Relaxed structures from a DFT study of the aqueous cleavage of the Si-N bond of Si(NH2)F2-N(SiH3)2 (a cluster model of silicon nitride) by H3PO4; 3 further explicit waters

They can include metastable forms and fragments. Learned potentials proposed many of the starting structures.

The reactants' complex (2 F, 17 H, 2 N, 7 O, 1 P and 3 Si atoms, singlet), relaxed in B3LYP-D4 in a continuum of water:
32
pbc="F F F"
N 0.195 1.323 1.073
Si 1.709 1.853 0.495
F 1.793 3.458 0.45
F 2.808 1.45 1.594
N 2.129 1.185 -1
Si 3.224 -0.193 -1.106
Si 1.434 1.79 -2.501
O 0.849 -3.435 0.406
P -0.111 -2.314 0.351
O -1.591 -2.858 0.401
O 0.025 -1.307 1.562
O 0.058 -1.467 -0.964
O -3.35 -0.897 0.571
O -2.307 -0.422 3.019
O -1.673 0.485 -1.093
H -0.153 1.749 1.934
H 0.154 -0.311 1.349
H 4.635 0.263 -1.073
H 2.964 -0.854 -2.405
H 2.99 -1.118 0.021
H 0.705 0.709 -3.201
H 0.504 2.888 -2.151
H 2.507 2.296 -3.39
H -2.646 -0.977 3.737
H -2.315 -2.158 0.431
H -2.023 0.745 -1.959
H -2.426 0.09 -0.592
H -3.156 -0.652 1.514
H -0.596 -0.703 -1.087
H -1.48 -0.857 2.73
H -4.301 -1.075 0.514
H -0.557 1.315 0.371

The products' complex (2 F, 17 H, 2 N, 7 O, 1 P and 3 Si atoms, singlet), relaxed in B3LYP-D4 in a continuum of water:
32
pbc="F F F"
N -0.128 -1.017 -1.593
Si -0.254 -1.813 0.158
F -0.318 -2.556 1.68
F 1.151 -2.563 -0.165
N 1.679 1.51 -1.255
Si 2.956 1.052 -0.172
Si 1.816 2.14 -2.862
O -0.116 -0.289 0.818
P -0.875 0.966 1.381
O -0.383 1.141 2.853
O -0.613 2.17 0.56
O -2.387 0.563 1.508
O -1.723 -2.423 -0.306
O -3.57 -0.299 -0.625
O -0.225 -1.138 4.065
H 0.65 -0.339 -1.64
H 0.014 -1.706 -2.339
H 2.999 -0.413 0.062
H 2.771 1.719 1.14
H 4.257 1.457 -0.762
H 0.627 1.741 -3.658
H 3.039 1.57 -3.477
H 1.912 3.624 -2.908
H -1.002 -1.338 4.61
H -0.339 0.274 3.391
H -2.169 -2.982 0.349
H -0.973 -0.49 -1.838
H 0.818 1.781 -0.756
H -3.409 0.218 -1.431
H -2.872 0.313 0.648
H -3.051 -1.124 -0.736
H -0.279 -1.75 3.303

An intermediate (2 F, 17 H, 2 N, 7 O, 1 P and 3 Si atoms, singlet), relaxed in B3LYP-D4 in a continuum of water:
32
pbc="F F F"
N -2.082 -0.282 0.045
Si -0.343 -0.951 0.137
F -0.694 -1.782 -1.297
F -0.167 0.042 1.527
N 0.025 -2.388 1.015
Si 0.377 -2.295 2.732
Si 0.058 -3.922 0.162
O 0.189 1.01 -2.814
P 1.372 0.29 -2.062
O 1.869 -0.874 -2.822
O 0.827 -0.009 -0.616
O 2.523 1.327 -1.827
O -1.493 2.237 -1.227
O -0.128 2.773 1.065
O 2.043 3.44 -0.442
H -2.496 -0.106 0.968
H -2.718 -0.895 -0.475
H 0.631 -3.676 3.208
H -0.764 -1.755 3.509
H 1.588 -1.489 3.02
H -1.28 -4.319 -0.338
H 0.503 -4.956 1.128
H 1.019 -3.914 -0.965
H 1.761 4.172 -1.013
H -2.086 2.921 -1.572
H -0.435 3.322 1.802
H -2.076 0.636 -0.451
H -1.062 2.61 -0.418
H 1.27 3.253 0.145
H 2.302 2.167 -1.286
H -0.095 1.854 1.402
H -0.438 1.558 -2.242

An intermediate (2 F, 17 H, 2 N, 7 O, 1 P and 3 Si atoms, singlet), relaxed in B3LYP-D4 in a continuum of water:
32
pbc="F F F"
N -2.29 -1.328 1.318
Si -0.61 -0.628 0.612
F -0.851 -1.552 -0.776
F -0.332 0.033 2.134
N -1.42 0.835 -0.053
Si -1.276 2.327 0.807
Si -2.308 0.728 -1.53
O 1.269 0.859 -2.176
P 1.928 -0.146 -1.122
O 2.241 -1.468 -1.73
O 1.039 -0.182 0.13
O 3.244 0.604 -0.728
O 0.138 -2.24 1.344
O 1.501 -3.624 -0.336
O 2.948 2.848 0.551
H -2.155 -2.076 2.004
H -2.888 -1.714 0.581
H -1.807 3.429 -0.036
H 0.134 2.668 1.131
H -2.032 2.347 2.087
H -1.443 0.479 -2.721
H -3.014 2.01 -1.778
H -3.325 -0.355 -1.507
H 3.078 3.617 -0.028
H 0.689 -2.821 0.704
H 1.853 -2.882 -0.899
H -2.83 -0.591 1.779
H 0.675 -2.094 2.139
H 2.018 2.907 0.834
H 3.126 1.487 -0.241
H 2.28 -4.042 0.063
H 0.422 0.564 -2.56

An intermediate (2 F, 17 H, 2 N, 7 O, 1 P and 3 Si atoms, singlet), relaxed in B3LYP-D4 in a continuum of water:
32
pbc="F F F"
N 2.299 0.3 -0.356
Si 0.441 0.395 -0.859
F 0.445 1.992 -0.248
F 0.895 1.003 -2.375
N -1.446 0.646 -1.354
Si -2.14 -0.803 -2.206
Si -2.551 1.212 -0.025
O -0.145 -0.225 0.679
P 0.14 -0.538 2.169
O 0.455 -2.07 2.279
O -0.963 -0.143 3.077
O 1.524 0.154 2.532
O 0.452 -1.226 -1.476
O 1.392 2.741 2.208
O 1.407 -3.116 0.136
H 2.8 1.153 -0.623
H 2.434 0.186 0.656
H -1.421 -1.038 -3.469
H -2.178 -1.95 -1.286
H -3.537 -0.404 -2.519
H -3.121 0 0.594
H -3.622 1.974 -0.707
H -1.858 2.072 0.942
H 0.991 -3.97 -0.061
H 0.856 -2.513 1.447
H 0.856 -1.295 -2.352
H 2.78 -0.482 -0.811
H -1.42 1.402 -2.054
H 0.988 2.663 1.318
H 1.486 1.166 2.52
H 0.724 3.184 2.755
H 1.037 -2.473 -0.533

An intermediate (2 F, 17 H, 2 N, 7 O, 1 P and 3 Si atoms, singlet), relaxed in B3LYP-D4 in a continuum of water:
32
pbc="F F F"
N 1.798 1.567 1.06
Si 0.749 0.698 -0.009
F -0.621 1.57 0.605
F 2.118 -0.256 -0.546
N 0.321 1.076 -1.655
Si -0.826 2.352 -1.976
Si 1.032 0.165 -2.964
O -0.88 -3.068 0.864
P 0.309 -2.184 1.039
O 1.502 -2.707 0.139
O 0.029 -0.718 0.629
O 0.769 -2.192 2.528
O -3.019 -2.025 0.054
O 2.137 -0.159 3.25
O -3 0.315 0.94
H 2.778 1.644 0.794
H 1.464 2.454 1.432
H -2.23 1.973 -1.677
H -0.497 3.593 -1.234
H -0.754 2.67 -3.424
H 2.455 0.502 -3.219
H 0.915 -1.297 -2.751
H 0.273 0.492 -4.198
H 2.011 0.512 2.516
H 2.028 -1.959 -0.231
H -2.132 0.761 0.812
H -3.018 -2.015 -0.92
H -2.134 -2.48 0.369
H 1.34 -1.388 2.843
H 1.749 0.247 4.041
H -3.01 -1.022 0.392
H -3.652 0.882 0.498

An intermediate (2 F, 17 H, 2 N, 7 O, 1 P and 3 Si atoms, singlet), relaxed in B3LYP-D4 in a continuum of water:
32
pbc="F F F"
N 1.49 -2.074 0.768
Si 0.213 -0.967 -0.15
F 1.108 -1.149 -1.561
F -0.693 -2.347 -0.481
N -1.102 0.104 -1.133
Si -0.558 1.758 -1.623
Si -1.999 -0.853 -2.384
O -1.319 0.923 3.126
P -1.794 -0.033 2.068
O -0.55 -0.691 1.368
O -2.49 -1.245 2.874
O -2.737 0.487 1.011
O 1.23 0.509 0.161
O 1.133 1.721 2.411
O 3.565 0.786 -0.939
H 1.026 -2.717 1.417
H 2.038 -2.648 0.119
H 0.691 1.66 -2.399
H -0.426 2.592 -0.415
H -1.628 2.317 -2.48
H -3.018 -1.669 -1.699
H -1.065 -1.657 -3.188
H -2.673 0.13 -3.262
H 1.202 1 1.065
H 3.963 1.649 -0.744
H 2.134 0.62 -0.281
H 2.162 -1.535 1.323
H -1.843 0.298 -0.397
H 0.22 1.496 2.751
H 1.135 2.682 2.286
H -2.914 -1.903 2.297
H 3.501 0.755 -1.908
